Relaxed structures: Im-3m Na(111) on Pm-3m NdZn(111)

3 cells of Na(111) on 4 of NdZn(111), with [11-2] along [10-1]; the film is strained by +0.8% and +0.8% in the plane and −0.2% along its normal. The learned potential PET-MAD placed the film on the substrate, for up to three pairs of terminations. DFT then relaxed up to 6 Å on each side of the interface, with the rest of the substrate held and the rest of the film rigid, and the same atoms of each slab alone.

The interface (Na30Nd24Zn24), relaxed in r2SCAN+rVV10:
78
Lattice="10.3292 0 0 -5.1646 8.9453 0 0 0 38.4" pbc="T T F"
Nd 2.568 4.455 7.605
Nd 7.733 4.455 7.605
Nd -0.014 8.928 7.605
Nd 5.15 8.928 7.605
Zn -0.013 2.967 8.574
Zn 5.152 2.967 8.574
Zn -2.595 7.439 8.574
Zn 2.57 7.439 8.574
Nd 2.572 1.482 9.695
Nd 7.737 1.482 9.695
Nd -0.01 5.954 9.695
Nd 5.155 5.954 9.695
Zn 2.579 4.471 10.703
Zn 7.743 4.471 10.703
Zn -0.003 8.943 10.703
Zn 5.161 8.943 10.703
Nd -0.003 2.979 11.862
Nd 5.162 2.979 11.862
Nd -2.585 7.452 11.862
Nd 2.58 7.452 11.862
Zn 2.582 1.491 12.959
Zn 7.747 1.491 12.959
Zn 0 5.964 12.959
Zn 5.165 5.964 12.959
Nd 0 0 14.013
Nd 5.165 0 14.013
Nd -2.582 4.473 14.013
Nd 2.582 4.473 14.013
Zn 0.002 2.977 14.966
Zn 5.176 2.955 15.039
Zn 2.578 7.47 15.026
Zn -2.553 7.455 15.059
Nd 5.16 5.954 16.016
Nd 2.564 1.516 16.082
Nd 7.772 1.51 16.079
Nd 0.025 5.931 16.07
Zn 5.158 0 17.164
Zn 7.715 4.517 17.225
Zn 5.169 8.893 17.21
Zn 2.638 4.495 17.276
Nd 0.012 2.979 18.114
Nd 5.186 2.949 18.2
Nd -2.544 7.464 18.202
Nd 2.562 7.488 18.18
Zn 5.159 5.967 18.97
Zn 7.814 1.462 19.201
Zn 2.577 1.602 19.206
Zn -0.042 5.925 19.162
Na -4.996 8.902 20.229
Na 7.675 4.324 20.293
Na 2.552 4.715 20.315
Na -0.023 8.942 20.337
Na 0.191 2.894 21.826
Na 5.319 6.018 21.966
Na 7.948 0.106 22.271
Na 3.999 2.478 22.317
Na -0.989 6.386 22.318
Na -3.342 8.912 23.62
Na 7.248 3.224 23.786
Na 2.147 5.779 23.824
Na 5.405 0.003 24.981
Na 0.303 2.962 25.214
Na 5.479 5.988 25.297
Na 8.901 0.007 26.101
Na 3.736 2.989 26.101
Na -1.428 5.971 26.101
Na 2.015 0.007 27.338
Na 7.179 2.989 27.338
Na 2.015 5.971 27.338
Na 5.46 0.009 28.651
Na 0.295 2.991 28.651
Na 5.46 5.973 28.651
Na 8.907 0.014 29.625
Na 3.743 2.996 29.625
Na -1.422 5.978 29.625
Na 2.028 0.014 30.782
Na 7.192 2.996 30.782
Na 2.028 5.977 30.782

The strained slab of Im-3m Na(111) alone (Na30), relaxed in r2SCAN+rVV10:
30
Lattice="10.3292 0 0 -5.1646 8.9453 0 0 0 24" pbc="T T F"
Na 7.342 3.013 6.748
Na 1.772 0.022 6.801
Na 2.168 5.948 6.769
Na 5.408 0 7.821
Na 0.318 3.06 8.136
Na 5.474 5.908 8.169
Na 8.879 0.018 8.945
Na 3.759 2.919 8.9
Na -1.371 6.018 8.915
Na 7.18 3.003 10.237
Na 2.031 5.96 10.246
Na 2.003 0.006 10.252
Na 0.306 8.941 11.466
Na 0.278 2.995 11.598
Na 5.436 5.97 11.624
Na 8.898 0.008 12.57
Na 3.733 2.99 12.57
Na -1.431 5.972 12.57
Na 2.011 0.008 13.807
Na 7.176 2.99 13.807
Na 2.011 5.972 13.807
Na 5.456 0.01 15.12
Na 0.292 2.992 15.12
Na 5.456 5.974 15.12
Na 8.904 0.015 16.094
Na 3.74 2.997 16.094
Na -1.425 5.979 16.094
Na 2.025 0.015 17.252
Na 7.189 2.997 17.252
Na 2.024 5.979 17.252

The interface (Na30Nd24Zn24), relaxed in r2SCAN+rVV10:
78
Lattice="10.3292 0 0 -5.1646 8.9453 0 0 0 38.4" pbc="T T F"
Zn -0.007 2.974 7.423
Zn 5.158 2.974 7.423
Zn -2.589 7.447 7.423
Zn 2.575 7.447 7.423
Nd 2.576 1.481 7.917
Nd 7.741 1.481 7.917
Nd -0.006 5.953 7.917
Nd 5.159 5.953 7.917
Zn 2.574 4.463 9.024
Zn 7.739 4.463 9.024
Zn -0.008 8.935 9.024
Zn 5.157 8.935 9.024
Nd -0.006 2.979 10.345
Nd 5.159 2.979 10.345
Nd -2.588 7.452 10.345
Nd 2.577 7.452 10.345
Zn 2.581 1.492 11.251
Zn 7.745 1.492 11.251
Zn -0.002 5.964 11.251
Zn 5.163 5.964 11.251
Nd 0 0 12.456
Nd 5.165 0 12.456
Nd -2.582 4.473 12.456
Nd 2.582 4.473 12.456
Zn 0 2.982 13.511
Zn 5.165 2.982 13.511
Zn -2.582 7.454 13.511
Zn 2.582 7.454 13.511
Nd 2.597 1.485 14.514
Nd 7.739 1.492 14.489
Nd 5.198 5.928 14.511
Nd 0.007 5.963 14.453
Zn 2.591 4.483 15.544
Zn 5.153 8.905 15.516
Zn -2.508 4.461 15.608
Zn 0.004 8.911 15.59
Nd 0.033 2.926 16.562
Nd 5.19 2.965 16.576
Nd -2.603 7.451 16.585
Nd 2.58 7.456 16.554
Zn -0.078 5.876 17.598
Zn 7.739 1.529 17.769
Zn 5.046 6.026 17.793
Zn 2.767 1.421 17.913
Nd 0.087 0.141 18.537
Nd 2.5 4.381 18.57
Nd 7.589 4.513 18.637
Nd 0.143 8.774 18.669
Na 3.315 7.222 20.4
Na 4.782 2.661 20.489
Na -0.105 5.397 20.678
Na -2.64 7.798 20.796
Na 8.118 1.805 21.074
Na 1.295 1.988 21.638
Na 2.859 4.913 22.477
Na 6.475 5.022 22.525
Na 0.752 8.202 22.677
Na 4.592 8.173 23.643
Na 4.369 2.131 24.006
Na -0.514 4.786 23.993
Na -2.344 7.917 24.992
Na 7.847 2.016 25.076
Na 2.848 5.16 25.617
Na 1.078 2.059 26.288
Na 6.242 5.04 26.288
Na 1.078 8.022 26.288
Na 4.521 2.059 27.525
Na -0.644 5.04 27.525
Na 4.521 8.022 27.525
Na 7.966 2.061 28.838
Na 2.801 5.042 28.838
Na -2.364 8.024 28.838
Na 1.084 2.066 29.812
Na 6.249 5.047 29.812
Na 1.084 8.029 29.812
Na 4.534 2.066 30.97
Na -0.631 5.047 30.97
Na 4.534 8.029 30.97
